Relaxed surfaces of Ag2NiCrF7 (Imma)

Miller indices refer to the conventional cell with roughly a = 7.2 Å, b = 10.3 Å, c = 7.7 Å. A slab's termination, or an adsorbate's site, needn't be the most stable one. Unless it was free, the lattice is the bulk crystal's, which may come from another functional.

A (011) slab (8 Ag, 4 Cr, 28 F and 4 Ni atoms), relaxed in r2SCAN+U with the first 18 atoms held:
44
Lattice="7.2972 0 0 3.6486 6.4066 0 0 0 26.6623" pbc="T T F"
F 2.249 2.362 11.14
F 5.048 2.362 11.14
Ni 1.824 0.425 11.41
Ni 5.473 0.425 11.41
Cr 3.649 3.629 11.41
Ag 7.297 3.629 11.41
F 5.048 4.895 11.681
F 9.546 4.895 11.681
F 7.297 6.37 12.028
F 1.4 0.714 13.344
F 5.898 0.714 13.344
F 3.649 3.382 13.318
F 7.297 3.092 13.706
Ag 3.649 1.332 14.483
Cr 7.297 1.332 14.483
Ag 5.473 4.536 14.483
Ag 9.122 4.536 14.483
F 3.649 5.979 15.259
F 5.807 5.285 7.294
F 8.78 5.289 7.291
F 3.648 1.275 7.669
Cr 7.295 5.85 8.294
Ag 3.644 5.997 8.283
Ag 1.822 2.544 8.512
Ag 5.472 2.548 8.507
F 7.296 3.997 9.037
F 2.233 0.099 9.492
F 5.057 0.093 9.497
F 3.648 3.902 9.518
F 7.297 0.907 10.78
F 1.439 1.973 15.59
F 5.858 1.976 15.585
F 7.299 5.693 15.61
F 5.868 4.155 17.262
F 8.741 4.158 17.256
F 3.655 2.765 17.37
Ni 1.793 2.225 17.513
Ni 5.52 2.224 17.512
Cr 7.304 5.424 17.593
Ag 3.656 5.504 17.671
F 2.236 0.322 17.786
F 5.071 0.327 17.781
F 7.305 1.737 18.063
F 7.308 5.023 19.341

A (110) slab (16 Ag, 8 Cr, 56 F and 8 Ni atoms), relaxed in r2SCAN+U with the first 38 atoms held:
88
Lattice="7.3727 0 0 -0.6084 13.1024 0 0 0 26.2945" pbc="T T F"
F 5.203 5.131 11.113
F 1.212 11.682 11.113
F 3.623 2.841 11.202
F -0.367 9.392 11.202
Ag 0.039 0.024 11.66
Ag 3.726 0.024 11.66
Ni 1.731 3.3 11.66
Cr 5.417 3.3 11.66
Ag -0.265 6.575 11.66
Ag 3.422 6.575 11.66
Cr 1.426 9.851 11.66
Ni 5.113 9.851 11.66
F -0.162 3.758 12.119
F 3.22 10.309 12.119
F 5.631 1.468 12.208
F 1.64 8.02 12.208
F 1.69 1.663 12.811
F 5.072 8.215 12.811
F 2.232 4.508 13.147
F 5.614 11.06 13.147
F 5.009 3.685 13.483
F 1.018 10.236 13.483
F 3.374 0.094 14.087
F 6.756 6.645 14.087
F 3.997 6.292 14.175
F 0.007 12.843 14.175
Cr 1.845 1.124 14.634
Ag 5.531 1.124 14.634
Ag -0.15 4.399 14.634
Ni 3.536 4.399 14.634
Ag 1.541 7.675 14.634
Cr 5.227 7.675 14.634
Ni -0.454 10.951 14.634
Ag 3.232 10.951 14.634
F 3.075 2.507 15.093
F 6.457 9.058 15.093
F 0.316 2.154 15.181
F 3.698 8.705 15.181
F 1.136 6.738 7.225
F 1.471 1.448 7.74
F 4.711 7.912 7.663
F 3.04 4.694 8.038
F 0.351 4.102 8.141
F 3.781 10.579 8.163
F 6.452 11.006 8.269
Ag 6.88 8.58 8.408
Cr 1.459 5.609 8.645
Ag 5.031 5.779 8.662
Cr 4.901 11.96 8.738
F 6.593 0.417 8.83
Ni 0.042 2.276 8.752
Ag 3.315 2.463 8.763
Ni 3.361 8.708 8.761
Ag 1.026 12.419 8.756
F 3.372 13.055 9.045
F -0.142 6.425 9.389
F 2.643 6.97 9.35
F 5.813 2.883 9.796
F 1.841 9.504 9.792
F 4.616 8.662 10.225
F 1.123 1.947 10.328
F 1.761 4.798 10.403
F 5.058 11.595 10.546
F 2.113 5.178 15.775
F 5.443 11.749 15.778
F 0.986 10.878 15.942
F 4.844 4.364 16.098
F 2 0.542 16.488
F 5.314 7.145 16.457
F -0.072 5.162 17.005
F 1.531 7.384 17.118
F 5.49 0.825 17.213
F 3.265 11.818 17.341
Ag 3.797 2.607 17.534
Cr 1.712 5.545 17.541
Ni 1.293 11.902 17.519
Ag 7.119 2.634 17.55
Ag 3.232 9.007 17.612
Cr 5.121 12.076 17.567
Ni 5.401 5.539 17.683
F 1.804 3.751 18.122
F -0.5 12.431 18.134
F 3.424 5.907 18.195
Ag -0.354 8.659 18.227
F 5.199 10.318 18.166
F 1.356 10.265 18.53
F 5.458 3.793 18.632
F 6.287 6.694 18.956

A (121) slab (12 Ag, 6 Cr, 42 F and 6 Ni atoms), relaxed in r2SCAN+U with the first 24 atoms held:
66
Lattice="7.3727 0 0 -0.3793 10.5806 0 0 0 26.738" pbc="T T F"
F 5.203 8.95 11.241
F 5.825 6.4 11.433
F 1.229 5.908 12.173
F 6.837 3.855 12.325
F 4.077 3.613 12.597
F 3.623 7.106 12.602
Ag 1.92 2.453 12.724
Cr 5.607 2.453 12.724
Ni 1.731 7.743 12.724
Cr 5.417 7.743 12.724
F 7.136 1.293 12.85
F -0.162 8.38 12.845
F 4.376 1.051 13.122
F 2.232 9.579 13.274
F 5.009 9.087 14.014
F 5.631 6.536 14.206
F 5.762 3.031 14.534
Ag 0.039 5.034 14.565
Ag 3.726 5.034 14.565
F 1.69 7.037 14.595
Ag -0.15 10.324 14.565
Ni 3.536 10.324 14.565
F 1.821 3.532 14.924
F 2.443 0.982 15.115
Ag 1.402 10.086 6.964
F 1.579 7.866 7.131
F 2.029 1.666 7.355
F 7.215 2.294 8.64
Cr 1.712 2.572 8.94
F 2.863 9.475 8.852
F 3.559 3.086 8.979
Cr 1.699 7.959 9.012
F 0.088 9.072 8.957
Ni 5.456 2.81 9.223
F 3.263 6.85 9.156
Ag 5.501 7.619 9.19
F 0.478 6.486 9.375
F 5.882 4.58 9.624
F 1.373 3.917 10.234
F 1.859 1.323 10.27
F 5.415 1.842 10.862
Ni -0.055 5.225 10.871
Ag 3.465 5.299 10.947
F 1.743 8.387 10.88
Ag -0.081 10.203 11.135
Ag 3.254 10.347 11.124
F 5.217 0.525 15.843
F 3.068 9.028 15.955
F 0.376 8.765 16.17
F 0.212 1.685 16.341
Ni 5.703 2.317 16.36
Cr 1.872 7.612 16.421
Cr 2.037 2.309 16.453
F 3.838 2.894 16.537
F 3.378 6.426 16.546
F 0.657 6.159 16.76
F 6.231 4.03 17.036
F 2.325 1.013 17.817
F 1.544 3.617 17.751
Ag 5.07 7.267 17.833
Ni 0.164 4.907 18.137
Ag 3.696 10.114 18.1
F 2.038 8.203 18.199
Ag 0.277 10.014 18.246
F 5.628 9.335 18.746
F 6.469 6.01 19.14

A (101) slab (16 Ag, 8 Cr, 56 F and 8 Ni atoms), relaxed in r2SCAN+U with the first 30 atoms held:
88
Lattice="10.2633 0 0 0 10.5874 0 0 0 24.9742" pbc="T T F"
Ag 2.566 2.119 11.231
Ni 7.698 2.119 11.231
Ag 0 4.765 11.231
Ag 5.132 4.765 11.231
Ni 2.566 7.412 11.231
Ag 7.698 7.412 11.231
Ag 0 10.059 11.231
Ag 5.132 10.059 11.231
F 7.698 3.935 12.021
F 2.566 9.229 12.021
F 6.309 1.414 12.487
F 9.086 1.414 12.487
F 1.177 6.708 12.487
F 3.955 6.708 12.487
F 0.945 3.2 12.72
F 4.187 3.2 12.72
F 6.076 8.494 12.72
F 9.319 8.494 12.72
F 1.177 0.629 13.234
F 3.955 0.629 13.234
F 6.309 5.923 13.234
F 9.086 5.923 13.234
Cr 0 1.986 13.874
Cr 5.132 1.986 13.874
Ag 2.566 4.633 13.874
Ni 7.698 4.633 13.874
Cr 0 7.28 13.874
Cr 5.132 7.28 13.874
Ni 2.566 9.927 13.874
Ag 7.698 9.927 13.874
F 3.637 1.629 7.508
F 5.786 3.351 7.479
F 6.637 6.922 7.508
F 4.486 8.645 7.475
F 9.314 3.484 7.564
F 0.958 8.78 7.567
Ag 7.456 4.829 8.013
Ag 2.816 10.123 8.015
F 9.022 0.873 8.069
F 4.104 6.015 8.143
F 1.261 6.175 8.079
F 6.178 0.729 8.153
Cr 5.011 2.16 8.64
Cr 10.157 2.258 8.64
Cr 5.26 7.454 8.637
Cr 0.114 7.554 8.642
Ni 2.629 4.934 8.757
Ni 7.646 10.225 8.755
F 1.231 3.55 9.107
F 9.037 8.846 9.095
F 3.879 3.559 9.408
F 6.387 8.853 9.41
F 0.952 0.987 9.621
F 9.318 6.283 9.62
F 4.13 1.004 9.946
F 6.138 6.297 9.946
F 6.298 2.737 10.005
F 3.959 8.021 9.997
F 9.21 2.785 10.14
F 1.048 8.085 10.147
F 7.808 0.24 10.606
F 2.46 5.532 10.609
F 6.313 3.32 14.54
F 9.127 3.389 14.501
F 3.947 8.615 14.536
F 1.131 8.684 14.502
F 6.032 0.808 15.14
F 9.289 0.812 15.065
F 0.975 6.107 15.067
F 4.23 6.103 15.141
F 1.133 2.619 15.3
F 9.127 7.912 15.303
F 3.884 2.403 15.364
F 6.373 7.702 15.364
F 7.656 5.162 15.785
F 2.601 10.454 15.786
Ag 7.79 2.343 16.209
Ag 2.473 7.641 16.207
Ni 2.31 1.617 16.522
Ag 3.394 4.697 16.521
Ni 7.947 6.91 16.524
Ag 6.874 9.996 16.524
Ag 0.07 4.358 16.652
Ag 10.182 9.654 16.654
F 0.871 0.838 17.541
F 9.384 6.13 17.544
F 2.336 3.246 17.612
F 7.92 8.537 17.616

A (310) slab (20 Ag, 10 Cr, 70 F and 10 Ni atoms), relaxed in r2SCAN+U with the first 42 atoms held:
110
Lattice="7.6709 0 0 -3.8355 15.8215 0 0 0 26.0924" pbc="T T F"
F 3.294 2.505 10.892
F 2.16 7.595 11.124
F 3.294 13.137 11.249
Ag 0 6.676 11.342
Cr 3.835 6.676 11.342
Ag -1.918 14.587 11.342
Ni 1.918 14.587 11.342
F 4.377 0.215 11.435
F 5.511 5.757 11.56
F 4.377 10.847 11.792
F 1.146 4.18 11.934
F 0.541 13.333 12.075
F 5.511 2.602 12.308
F 4.377 8.144 12.433
Ag 0 1.683 12.525
Cr 3.835 1.683 12.525
Ni -1.918 9.594 12.525
Ag 1.918 9.594 12.525
F -0.541 11.043 12.618
F 2.16 0.764 12.743
F 3.294 5.854 12.975
F 2.689 15.008 13.117
F -0.541 8.34 13.259
F -1.675 13.43 13.491
F 3.294 3.151 13.616
Ni 1.918 4.6 13.709
Ag 5.753 4.6 13.709
Cr 0 12.511 13.709
Ag 3.835 12.511 13.709
F 0.541 6.05 13.802
F 1.675 11.592 13.927
F 4.377 0.86 14.159
F 4.982 10.014 14.301
F 0.541 3.347 14.442
F 1.675 8.437 14.674
F 0.541 13.979 14.799
Cr 0 7.518 14.892
Ag 3.835 7.518 14.892
Ag -1.918 15.428 14.892
Ni 1.918 15.428 14.892
F 7.129 1.056 14.985
F 5.996 6.598 15.11
F -0.646 6.399 6.211
F 0.713 13.98 7.063
F 0.889 1.383 7.422
F 1.625 6.644 7.686
Cr -0.121 5.875 7.827
Ag 3.672 5.547 7.865
F 5.912 4.907 8.095
Ag -1.188 14.121 8.128
Ni 2.269 14.222 8.096
F -3.49 14.699 8.246
F 6.067 0.524 8.326
F 2.781 3.391 8.443
F -0.455 9.983 8.442
F 2.907 12.386 8.566
Ag 4.048 1.523 8.678
F -0.639 7.314 8.89
Cr 0.282 0.686 8.961
Ag 1.562 8.782 8.965
Ni -1.875 8.865 9.125
F 4.335 10.153 9.081
F 0.481 5.007 9.463
F 2.062 0.337 9.562
Ag 0.086 11.882 9.648
F 1.093 14.11 9.641
F 4.412 7.501 9.688
F 0.263 2.386 9.914
F -2.245 12.559 9.876
Ni 1.847 3.721 10.129
Ag 5.698 3.656 10.056
Cr 3.758 11.648 10.117
F 3.255 5.186 10.332
F 2.091 10.717 10.443
F 3.418 15.773 10.668
F -1.089 9.035 10.867
F 2.805 5.186 15.406
F -0.563 11.651 15.436
F 3.263 14.213 15.696
F 5.987 3.44 15.865
Ag 3.788 2.574 16.015
F -0.616 8.972 16.025
Cr -0.01 2.546 16.087
Ni -2.038 10.404 16.074
Ag 1.958 10.657 16.073
F 4.308 11.848 16.187
F 1.647 1.604 16.349
F 3.943 9.171 16.51
F 4.894 0.129 16.647
F 0.688 6.748 16.571
F -2.052 14.189 16.935
F 0.625 4.05 17.096
Ag 5.353 5.346 17.167
Ni 2.066 5.392 17.164
Cr 3.895 13.35 17.344
Ag 0.089 13.459 17.27
F 2.136 12.554 17.541
F 7.036 1.765 17.734
F 3.413 4.161 17.8
F 3.163 6.966 17.916
Ag 0.767 8.816 17.925
Ag 2.459 0.362 18.125
Cr 4.319 8.513 18.199
F -2.047 9.901 18.151
Ni 5.837 0.37 18.3
F 5.77 7.348 18.287
F 3.432 14.932 18.363
F 2.769 9.38 18.81
F -3.018 12.566 18.775
F 0.467 15.726 19.275

A (101) slab (8 Ag, 4 Cr, 28 F and 4 Ni atoms), relaxed in r2SCAN+U with the first 17 atoms held:
44
Lattice="7.3727 0 0 0.2291 7.3692 0 0 0 24.7416" pbc="T T F"
Ag 0.19 0.184 10.998
Ni 3.876 0.184 10.998
Ag 0.304 3.868 10.998
Ag 3.991 3.868 10.998
F 2.801 6.289 11.788
F 3.415 1.671 12.254
F 5.578 7.046 12.254
F 0.656 1.951 12.487
F 5.772 4.28 12.487
F 2.34 3.908 13.001
F 0.407 5.902 13.001
Cr 2.185 2.118 13.642
Ag 5.871 2.118 13.642
Ni 2.3 5.803 13.642
Cr 5.986 5.803 13.642
F 2.03 0.329 14.283
F 4.192 5.703 14.283
F 1.736 0.503 7.187
F 4.35 5.436 7.175
F 5.791 0.087 7.704
F 3.83 2.085 7.695
Cr 2.068 1.902 8.327
Cr 5.756 5.698 8.327
Ag 2.316 5.828 8.331
Ni 5.647 1.907 8.399
F 0.218 1.983 8.787
F 5.741 3.842 8.772
F 2.237 3.571 9.259
F 7.426 5.792 9.271
F 2.398 0.761 9.743
F 4.615 6.052 9.741
F 5.187 1.453 10.198
F 3.726 2.296 14.711
F 6.211 7.338 14.711
F 0.952 2.619 14.975
F 6.455 4.558 14.978
F 1.842 5.354 15.471
Ag 3.804 0.113 15.98
Ni 0.572 4.121 16.285
F 5.797 2.038 16.953
Ag 6.385 0.011 17.219
Ag 3.791 2.691 17.221
F 1.815 3.287 17.519
F 7.151 5.388 17.521

A (231) slab (20 Ag, 10 Cr, 70 F and 10 Ni atoms), relaxed in r2SCAN+U with the first 43 atoms held:
110
Lattice="7.3727 0 0 3.0028 16.4172 0 0 0 26.1643" pbc="T T F"
Ag 3.84 2.303 10.897
Ni 7.527 2.303 10.897
Ni 5.342 10.512 10.897
Cr 9.028 10.512 10.897
F 3.449 11.105 11.158
F 2 5.514 11.605
F 6.054 3.386 11.711
F 5.843 12.177 11.845
F 2.995 14.509 11.946
F 7.066 0.706 12.01
F 5.432 5.914 12.096
Ag 3.651 7.459 12.083
Ag 7.337 7.459 12.083
F 1.869 9.003 12.07
Ag 5.152 15.667 12.083
Cr 8.838 15.667 12.083
F 4.307 0.409 12.22
F 7.608 14.212 12.157
F 1.458 2.74 12.322
F 8.62 11.531 12.456
F 5.301 9.404 12.562
F 3.852 3.812 13.008
Ni 1.96 4.406 13.27
Cr 5.646 4.406 13.27
Ag 3.461 12.614 13.27
Ni 7.147 12.614 13.27
F 7.439 4.999 13.532
F 8.994 15.825 13.978
F 5.675 13.697 14.084
F 2.461 6.071 14.218
F 6.985 8.403 14.32
F 5.86 2.897 14.444
F 6.686 11.017 14.383
Ag 0.269 1.353 14.457
Ag 3.955 1.353 14.457
F 4.226 8.106 14.53
Ag 1.77 9.561 14.457
Cr 5.456 9.561 14.457
F 5.053 16.225 14.47
F 3.927 10.72 14.594
F 8.452 13.051 14.695
F 5.238 5.425 14.829
F 1.919 3.297 14.936
F 5.921 13.164 7.135
F 6.694 10.7 7.243
F 1.742 1.638 7.294
Ag 8.307 12.616 7.344
Ag 3.364 3.339 7.397
F 5.401 4.097 7.387
F 4.094 9.921 7.374
Cr 5.024 11.572 7.435
F 3.353 12.475 7.431
Ag 7.417 3.291 7.504
F 8.173 14.931 7.614
F 1.698 5.129 7.824
F 5.105 7.384 7.841
F 3.286 15.998 8.169
Ni 5.738 0.063 8.54
Cr 2.007 0.234 8.522
Ag 6.993 8.59 8.493
F 3.839 0.747 8.593
Ni 3.673 8.43 8.586
Ag 5.479 5.522 9.318
F 2.091 9.446 9.328
F 5.23 11.721 9.273
F 6.304 1.723 9.396
F 3.039 6.847 9.579
Ag 3.221 13.627 9.574
F 5.256 15.127 9.623
F 3.352 4.22 9.706
Cr 1.819 5.378 9.695
Ag 6.967 13.531 9.749
F 7.98 3.9 9.835
F 7.685 6.58 9.777
F 8.777 12.049 9.798
F 1.661 1.22 10.041
F 4.837 8.84 10.067
F 8.685 15.462 10.195
F 7.229 9.943 10.606
F 3.454 14.214 15.297
Ag 7.474 6.399 15.617
Ni 3.794 6.482 15.639
Cr 5.25 14.725 15.66
Ni 8.905 14.655 15.672
F 7.033 15.294 15.992
F 5.583 9.748 16.344
F 2.318 7.624 16.456
F 9.429 16.353 16.514
F 3.712 2.335 16.634
Ag 3.273 12.052 16.574
Ag 5.699 3.713 16.814
F 3.311 4.933 16.783
F 5.371 13.187 16.753
F 0.847 1.947 16.853
Cr 2.098 3.432 16.888
F 7.888 4.542 16.971
F 5.125 7.05 17.036
F 9.102 10.18 17.063
F 4.825 15.81 17.241
Ag 7.201 11.849 17.349
F 8.929 13.472 17.271
Ni 0.298 0.42 17.881
Ag 4.341 0.458 17.906
F 7.608 7.917 17.929
Cr 1.96 8.613 17.931
Ni 5.689 8.671 17.941
F 3.691 8.94 18.522
F 2.29 3.23 18.679
F 6.504 10.141 18.809
F 6.29 0.891 19.021

A (110) slab (8 Ag, 4 Cr, 28 F and 4 Ni atoms, net moment 0.5 μB), relaxed in r2SCAN+U with the first 19 atoms held:
44
Lattice="7.3727 0 0 -3.3822 6.5512 0 0 0 25.9586" pbc="T T F"
F 0.427 2.269 11.113
F 3.186 1.916 11.202
Ni 3.647 0.024 11.66
Ag 7.333 0.024 11.66
Cr 1.956 3.3 11.66
Ag 5.642 3.3 11.66
F 0.726 4.683 12.119
F 3.485 4.33 12.208
F 5.12 0.738 12.811
F -1.039 6.466 13.147
F 1.801 2.76 13.483
F 5.742 2.955 14.087
F -0.052 0.665 14.175
Ni 1.841 1.124 14.634
Cr 5.528 1.124 14.634
Ag 0.15 4.399 14.634
Ag 3.837 4.399 14.634
F 3.734 1.582 15.093
F 1.931 5.844 15.181
F 2.935 4.286 7.406
F 5.416 0.786 7.781
Ag 3.784 2.343 7.997
F 1.966 0.742 8.191
F 0.157 5.091 8.164
Ag -0.111 1.958 8.658
Ni 2.099 5.526 8.664
Cr -1.553 5.517 8.772
F -1.817 3.667 9.154
F 4.026 5.955 9.233
F 2.076 3.876 9.878
F 5.007 0.049 10.285
F -1.193 5.775 10.571
F -1.574 6.013 15.784
F 1.282 2.399 16.035
F 5.927 1.514 16.526
F 4.027 4.533 17.279
F -0.716 4.016 17.384
Ag 3.445 2.207 17.476
Ag 1.697 5.152 17.506
Ni 0.108 2.235 17.558
Cr -1.782 5.58 17.621
F 0.488 0.435 18.219
F -0.2 6.49 18.151
F 1.51 3.06 18.606

A (211) slab (16 Ag, 8 Cr, 56 F and 8 Ni atoms), relaxed in r2SCAN+U with the first 32 atoms held:
88
Lattice="7.3727 0 0 -3.1531 12.4192 0 0 0 26.9764" pbc="T T F"
F 2.589 9.58 11.356
F -0.196 3.381 11.463
F 4.417 3.734 11.554
F 0.581 7.893 11.582
F 6.333 0.693 12.213
F 1.737 1.576 12.312
Ag 2.26 4.376 12.528
Cr 5.946 4.376 12.528
Ag 0.684 10.586 12.528
Ag 4.37 10.586 12.528
F 2.783 7.175 12.744
F -1.813 8.059 12.844
F 3.939 0.859 13.474
F 0.103 5.018 13.502
F 4.716 5.371 13.593
F -1.222 11.591 13.7
F 5.791 3.03 13.87
Cr 2.146 1.042 14.097
Ni 5.832 1.042 14.097
Ag 0.569 7.252 14.097
Ni 4.255 7.252 14.097
F 2.72 11.474 14.324
F 2.36 2.912 14.493
F 3.794 9.132 14.6
F 0.352 1.225 14.719
F 1.035 9.485 14.691
F 2.951 6.444 15.35
F -1.645 7.328 15.449
Ag 0.454 3.918 15.665
Ag 4.141 3.918 15.665
Ag -1.122 10.127 15.665
Cr 2.564 10.127 15.665
F 1.152 6.678 7.181
F 5.773 0.202 7.348
F 0.236 2.166 7.269
F 2.374 3.903 7.727
Cr 5.858 1.95 7.91
Ni 2.067 2.018 7.989
Ni 0.487 8.177 7.988
F 1.945 0.053 8.071
Ag 4.238 7.985 8.092
F -0.073 9.993 8.169
F 5.807 3.829 8.256
F 4.012 1.879 8.354
F 4.602 10.241 8.485
Ag 0.493 4.919 8.753
F -0.952 7.386 8.995
F 2.022 8.355 9.165
Ag 3.861 4.665 9.338
Cr -1.238 11.037 9.315
Ag 2.52 11.181 9.256
F 6.196 1.443 9.653
F 1.672 2.313 9.853
F 0.346 11.66 10.241
F 4.161 7.481 10.401
F 2.073 5.886 10.498
F -2.411 12.019 10.467
F -1.294 9.665 10.675
Ni 0.285 1.506 10.999
Ag 3.945 1.465 10.97
Ni -1.312 7.69 10.987
Cr 2.363 7.715 10.98
F -1.261 5.731 11.194
F 2.506 0.49 15.92
F 5.182 1.448 15.927
F 5.98 4.858 16.543
F 0.527 6.694 16.606
F 4.092 10.733 16.687
F 1.389 11.148 16.703
F 2.394 8.722 16.861
Ag 0.044 0.7 17.147
Ni 4.047 0.547 17.338
Cr -1.269 6.646 17.256
Ni 2.371 6.804 17.262
F 2.098 4.805 17.623
F 3.3 2.443 17.73
F 4.267 6.6 17.806
F -1.211 8.471 17.884
F 5.555 1.101 18.507
F 0.697 2.691 18.496
F -0.093 11.863 18.62
Ag 5.756 3.46 18.678
Ag 3.995 8.968 18.701
Ag 0.766 9.736 18.716
F -0.808 5.75 18.829
Cr 2.329 3.482 18.859
F 1.997 7.721 19.038
F 3.69 3.966 19.942

A (321) slab (20 Ag, 10 Cr, 70 F and 10 Ni atoms, net moment 0.1 μB), relaxed in r2SCAN+U with the first 58 atoms held:
110
Lattice="7.3727 0 0 0.8375 18.4393 0 0 0 28.3656" pbc="T T F"
F 5.728 9.853 11.426
F 2.951 8.965 11.478
F 5.873 1.509 11.724
F 0.352 3.715 11.745
F 4.093 13.447 12.013
F 1.334 13.81 12.043
Ag 0.454 6.529 12.219
Ag 4.141 6.529 12.219
Ni 0.873 15.749 12.219
Ag 4.56 15.749 12.219
F 7.785 17.688 12.395
F 5.026 18.051 12.425
F 0.557 9.344 12.693
F 2.409 11.55 12.714
F 2.554 3.206 13.012
F 5.33 4.093 12.96
F 5.922 7.72 13.203
Ag 2.031 0.41 13.275
Cr 5.717 0.41 13.275
Ni 2.45 9.63 13.275
Cr 6.136 9.63 13.275
F 6.35 11.54 13.348
F 2.346 16.054 13.539
F 6.942 15.166 13.591
F 2.49 7.71 13.837
F 4.343 9.916 13.858
F 7.246 1.209 14.126
F 4.487 1.572 14.156
Ag 0.34 3.511 14.332
Ni 4.026 3.511 14.332
Ag 0.759 12.73 14.332
Ag 4.445 12.73 14.332
F 3.565 5.45 14.508
F 0.806 5.812 14.538
F 4.547 15.545 14.806
F 6.4 17.751 14.827
F 6.544 9.407 15.125
F 1.948 10.294 15.073
F 2.54 13.921 15.316
Cr 2.335 6.611 15.388
Ag 6.022 6.611 15.388
Cr 2.754 15.831 15.388
Ni 6.44 15.831 15.388
F 2.968 17.741 15.461
F 2.722 2.928 15.704
F 5.499 3.816 15.652
F 6.481 13.911 15.95
F 0.96 16.117 15.971
F 3.864 7.41 16.239
F 1.105 7.773 16.269
Ag 0.225 0.492 16.445
Ag 3.912 0.492 16.445
Ni 0.644 9.712 16.445
Ag 4.33 9.712 16.445
F 7.556 11.651 16.621
F 4.797 12.014 16.651
F 0.328 3.307 16.919
F 2.18 5.513 16.94
Ag 4.761 14.279 7.037
F 2.842 15.207 7.284
F 5.956 16.257 7.287
F 6.63 14.051 8.614
F 5.245 9.969 8.693
Ag 5.99 11.992 8.673
F 0.862 16.425 8.744
Cr 6.412 15.98 9.045
Ni 2.623 15.657 9.117
F 1.666 3.831 9.396
F 6.205 2.53 9.461
F 4.584 15.617 9.546
F 6.224 17.793 9.544
F 2.543 13.773 9.626
Ag 4.105 1.193 9.76
Ag 0.084 0.526 9.92
Ni 4.214 9.694 10.232
F 3.712 11.521 10.188
F 0.917 11.845 10.461
F 4.008 3.578 10.616
F 2.04 1.629 10.915
F 6.802 15.44 10.899
F 2.32 16.313 10.955
Cr 2.153 3.559 11.098
Cr 2.487 12.65 11.113
Ni 5.875 3.35 11.15
Ag 6.38 13.02 11.266
F 2.299 5.497 11.458
F 3.228 15.587 17.252
F 6.115 16.216 17.332
F 5.695 1.687 17.432
Ni 2.203 3.449 17.466
Cr 5.909 3.572 17.545
F 6.102 5.519 17.561
Cr 6.307 12.807 17.578
Ag 2.749 13.188 17.627
F 4.034 3.826 18.095
Ag 4.061 6.167 18.343
F 1.854 17.84 18.258
F 7.88 13.585 18.368
F 2.177 1.765 18.469
F 5.033 14 18.494
Ag 0.912 15.839 18.525
Ni 4.63 16.034 18.542
F 4.658 17.991 18.499
F 6.148 11.425 18.774
F 6.383 3.383 19.316
Cr 2.261 0.108 19.556
Ag 5.852 1.122 20.036
F 3.339 16.58 19.976
F 0.731 0.526 20.543
F 3.604 0.781 20.679

A (010) slab (8 Ag, 4 Cr, 28 F and 4 Ni atoms), relaxed in r2SCAN+U with the first 18 atoms held:
44
Lattice="7.2972 0 0 0 7.6709 0 0 0 24.6633" pbc="T T F"
F 3.649 1.675 10.71
F 0 2.16 10.71
F 1.4 4.377 10.943
F 5.898 4.377 10.943
F 2.249 7.129 10.943
F 5.048 7.129 10.943
Ag 1.824 1.918 12.332
Ag 5.473 1.918 12.332
F 3.649 4.982 12.332
Ni 1.824 5.753 12.332
Ni 5.473 5.753 12.332
F 0 6.525 12.332
F 1.4 4.377 13.721
F 5.898 4.377 13.721
F 2.249 7.129 13.721
F 5.048 7.129 13.721
F 3.649 1.675 13.953
F 0 2.16 13.953
F 0.077 0.437 6.777
Ag 1.568 6.501 7.394
Ni 6.688 1.644 7.983
F 0.908 2.973 8.34
F 5.122 0.562 8.567
F 2.293 0.688 8.655
F 5.762 3.191 8.694
F 3.484 6.009 8.823
F 7.277 5.494 8.866
Cr 3.654 0.018 9.72
Cr 7.255 3.844 9.747
Ag 3.613 3.9 9.81
Ag 0.032 7.531 10.008
Ag 3.685 4.014 14.622
Cr 0.012 3.819 14.947
Ag 7.261 7.619 14.888
Cr 3.615 7.658 14.915
F 7.128 5.496 15.842
F 3.639 6.017 15.812
F 2.148 0.643 16.008
F 5.963 3.144 16.028
F 1.498 3.266 16.075
F 4.611 0.854 16.28
Ni 3.105 2.214 16.592
Ag 5.179 4.956 17.283
F 3.707 3.307 17.928
